Relaxed structures: I4/mmm In(001) on Cmc21 K2S3(010)

5 cells of In(001) on 1 of K2S3(010), with [2-10] along [100]; the film is strained by −0.7% and −1.7% in the plane and +2.8% along its normal. The learned potential PET-MAD placed the film on the substrate, for up to three pairs of terminations. DFT then relaxed up to 6 Å on each side of the interface, with the rest of the substrate held and the rest of the film rigid, and the same atoms of each slab alone.

The interface (In25K16S24), relaxed in r2SCAN+rVV10:
65
Lattice="7.2722 0 0 0 7.3464 0 0 0 44.8" pbc="T T F"
K 7.259 7.215 7.292
K 3.628 2.218 7.444
S 1.964 4.879 7.892
S 5.305 4.864 7.9
S 3.638 6.049 8.327
S 7.269 2.369 9.245
S 1.675 1.192 9.69
S 5.589 1.197 9.686
K 0.001 5.654 10.287
K 3.631 3.748 10.561
K 3.636 0.01 12.029
K 0 2.042 12.328
S 1.663 4.859 12.877
S 5.609 4.859 12.877
S 0 6.037 13.327
S 3.636 2.363 14.198
S 1.973 1.186 14.649
S 5.3 1.186 14.649
K 3.636 5.715 15.197
K 0 3.683 15.497
K 0 0.01 16.964
K 3.636 2.042 17.264
S 1.973 4.859 17.813
S 5.3 4.859 17.813
S 3.636 6.037 18.263
S 0 2.363 19.134
S 1.663 1.186 19.584
S 5.609 1.186 19.584
K 0 5.715 20.133
K 3.64 3.694 20.423
K 3.635 0.022 21.917
K 0.015 2.038 22.193
S 1.685 4.894 22.732
S 5.597 4.894 22.735
S 0.004 6.068 23.175
S 3.626 2.405 24.055
S 5.298 1.242 24.548
S 1.987 1.221 24.594
K 0.042 3.674 25.216
K 3.644 5.739 25.185
In 5.283 1.421 27.323
In 2.344 1.076 27.394
In 0.03 6.527 27.462
In 2.088 4.039 28.217
In 5.23 4.369 28.189
In 5.707 0.153 30.201
In 2.876 6.329 30.181
In 1.094 1.669 30.305
In 0.014 4.739 30.395
In 4.036 2.902 30.521
In 2.313 0.334 33.081
In 5.222 1.804 33.081
In 0.859 3.273 33.081
In 3.768 4.742 33.081
In 6.677 6.211 33.081
In 0.132 1.062 35.465
In 3.041 2.531 35.465
In 5.95 4 35.465
In 1.587 5.47 35.465
In 4.495 6.939 35.465
In 2.314 0.332 37.864
In 5.223 1.802 37.864
In 0.86 3.271 37.864
In 3.769 4.74 37.864
In 6.678 6.209 37.864

The strained slab of I4/mmm In(001) alone (In25), relaxed in r2SCAN+rVV10:
25
Lattice="7.2722 0 0 0 7.3464 0 0 0 23.04" pbc="T T F"
In 3.298 0.829 6.392
In 6.207 2.298 6.392
In 1.844 3.768 6.392
In 4.753 5.237 6.392
In 0.389 6.706 6.392
In 5.48 0.093 8.896
In 1.117 1.563 8.896
In 4.026 3.032 8.896
In 6.935 4.501 8.896
In 2.571 5.971 8.896
In 3.299 0.83 11.519
In 6.208 2.3 11.519
In 1.844 3.769 11.519
In 4.753 5.238 11.519
In 0.39 6.707 11.519
In 5.481 0.088 13.903
In 1.118 1.558 13.903
In 4.027 3.027 13.903
In 6.935 4.496 13.903
In 2.572 5.965 13.903
In 3.3 0.828 16.302
In 6.209 2.297 16.302
In 1.845 3.767 16.302
In 4.754 5.236 16.302
In 0.391 6.705 16.302

The interface (In25K16S24), relaxed in r2SCAN+rVV10:
65
Lattice="7.2722 0 0 0 7.3464 0 0 0 44.8" pbc="T T F"
S 0.013 2.17 7.057
S 1.71 1.093 7.587
S 5.565 1.124 7.568
K 7.266 5.798 7.867
K 3.621 3.394 8.485
K 3.641 7.344 9.906
K 0.001 2.008 10.109
S 5.591 4.847 10.547
S 1.674 4.85 10.549
S 7.267 6.008 11.012
S 3.635 2.368 11.963
S 1.973 1.186 12.413
S 5.3 1.186 12.413
K 3.636 5.715 12.962
K 0 3.683 13.261
K 0 0.01 14.729
K 3.636 2.042 15.028
S 1.973 4.859 15.577
S 5.3 4.859 15.577
S 3.636 6.037 16.028
S 0 2.363 16.898
S 1.663 1.186 17.349
S 5.609 1.186 17.349
K 0 5.715 17.897
K 3.636 3.683 18.197
K 3.636 0.01 19.665
K 0 2.042 19.964
S 1.663 4.859 20.513
S 5.609 4.859 20.513
S 0.003 6.049 20.955
S 3.712 2.34 21.907
S 5.379 1.143 22.335
S 2.04 1.155 22.322
K 0.104 3.628 22.97
K 3.8 5.705 22.953
K 0.113 7.17 24.548
K 3.86 2.051 25.034
S 2.068 4.657 25.253
S 5.752 4.612 25.358
S 2.707 6.471 26.09
In 0.287 3.627 26.971
In 4.931 5.884 27.389
In 6.242 1.145 27.99
In 3.815 3.08 28.517
In 1.997 0.18 28.762
In 1.111 4.663 29.63
In 4.146 5.677 30.358
In 5.962 2.959 30.731
In 6.885 7.229 30.703
In 2.466 2.22 31.104
In 4.775 1.406 33.364
In 0.411 2.875 33.364
In 3.32 4.344 33.364
In 6.229 5.814 33.364
In 1.866 7.283 33.364
In 6.957 0.664 35.748
In 2.593 2.133 35.748
In 5.502 3.603 35.748
In 1.139 5.072 35.748
In 4.048 6.541 35.748
In 4.776 1.404 38.147
In 0.412 2.873 38.147
In 3.321 4.342 38.147
In 6.23 5.812 38.147
In 1.867 7.281 38.147
